Relaxed surfaces of Pd3Se4 (C2/m)

Miller indices refer to the conventional cell with roughly a = 12.9 Å, b = 3.8 Å, c = 6.5 Å, beta = 121.8°. A slab's termination, or an adsorbate's site, needn't be the most stable one. Unless it was free, the lattice is the bulk crystal's, which may come from another functional.

A (001) slab (6 Pd and 8 Se atoms), relaxed in RPBE:
14
Lattice="3.9157 0 0 1.9579 6.6004 0 0 0 23.2026" pbc="T T F"
Se 3.916 5.67 7.203
Se 3.916 2.445 7.639
Pd 1.958 4.024 7.624
Pd 3.916 0.036 8.93
Pd 3.916 2.793 10.245
Se 1.958 0.972 10.407
Se 1.958 4.494 10.365
Se 3.916 2.31 12.795
Se 1.958 5.389 12.837
Pd 1.958 0.49 12.957
Pd 1.958 3.247 14.273
Se 1.958 0.838 15.564
Pd 1.958 5.859 15.579
Se 3.916 4.213 15.999

A (001) slab with CO added as an adsorbate (1 C, 1 O, 12 Pd and 16 Se atoms), relaxed in RPBE with the first 14 atoms held:
30
Lattice="1.9579 6.6004 0 -7.8315 0 0 0 0 23.2026" pbc="T T F"
Se -3.916 5.67 5.953
Se 0 5.67 5.953
Se -3.916 2.445 6.389
Se 0 2.445 6.389
Pd -5.874 4.024 6.374
Pd -1.958 4.024 6.374
Pd -3.916 0.036 7.68
Pd 0 0.036 7.68
Pd -3.916 2.793 8.995
Pd 0 2.793 8.995
Se -5.874 4.494 9.115
Se -1.958 4.494 9.115
Se -5.874 0.972 9.157
Se -1.958 0.972 9.157
Se -3.927 2.323 11.513
Se -1.973 5.388 11.548
Se 0.015 2.353 11.55
Pd -5.858 0.52 11.725
Pd -2.01 0.518 11.704
Se -5.891 5.518 12.011
Pd -1.996 3.211 13.027
Pd -5.831 3.225 13.1
Se -5.86 0.827 14.306
Se -2.079 0.804 14.281
Pd -2.029 5.816 14.457
Pd -5.924 5.725 14.618
Se -3.772 3.974 14.78
Se -0.258 4.055 14.806
C -5.918 5.824 16.587
O -5.921 5.96 17.726

A (001) slab with CO added as an adsorbate (1 C, 1 O, 12 Pd and 16 Se atoms), relaxed in RPBE with the first 14 atoms held:
30
Lattice="1.9579 6.6004 0 -7.8315 0 0 0 0 23.2026" pbc="T T F"
Se -3.916 5.67 5.953
Se 0 5.67 5.953
Se -3.916 2.445 6.389
Se 0 2.445 6.389
Pd -5.874 4.024 6.374
Pd -1.958 4.024 6.374
Pd -3.916 0.036 7.68
Pd 0 0.036 7.68
Pd -3.916 2.793 8.995
Pd 0 2.793 8.995
Se -5.874 4.494 9.115
Se -1.958 4.494 9.115
Se -5.874 0.972 9.157
Se -1.958 0.972 9.157
Se -3.915 2.313 11.546
Se 0.001 2.313 11.546
Se -5.879 5.393 11.584
Se -1.963 5.393 11.583
Pd -5.883 0.49 11.709
Pd -1.967 0.49 11.709
Pd -5.882 3.252 13.021
Pd -1.966 3.252 13.021
Se -5.914 0.845 14.318
Se -1.998 0.845 14.318
Pd -5.918 5.865 14.328
Pd -2.002 5.866 14.328
Se -3.968 4.218 14.743
Se -0.053 4.217 14.743
O -5.792 2.223 18.698
C -6.095 3.288 18.969

A (001) slab with CO2H added as an adsorbate (1 C, 1 H, 2 O, 12 Pd and 16 Se atoms), relaxed in RPBE with the first 14 atoms held:
32
Lattice="1.9579 6.6004 0 -7.8315 0 0 0 0 23.2026" pbc="T T F"
Se -3.916 5.67 5.953
Se 0 5.67 5.953
Se -3.916 2.445 6.389
Se 0 2.445 6.389
Pd -5.874 4.024 6.374
Pd -1.958 4.024 6.374
Pd -3.916 0.036 7.68
Pd 0 0.036 7.68
Pd -3.916 2.793 8.995
Pd 0 2.793 8.995
Se -5.874 4.494 9.115
Se -1.958 4.494 9.115
Se -5.874 0.972 9.157
Se -1.958 0.972 9.157
Se -3.905 2.258 11.501
Se 0.001 2.337 11.575
Se -5.863 5.387 11.573
Se -1.985 5.374 11.582
Pd -5.881 0.498 11.686
Pd -1.971 0.475 11.708
Pd -5.745 3.279 12.998
Pd -2.111 3.262 13.026
Se -5.901 0.886 14.266
Se -2.036 0.914 14.305
Pd -5.911 5.943 14.444
Pd -2.034 5.926 14.479
Se -3.99 4.289 14.818
Se -0.042 4.351 14.882
C -0.09 3.927 16.905
H -6.101 4.516 16.903
O -1.08 3.492 17.418
O 1.077 4.139 17.531
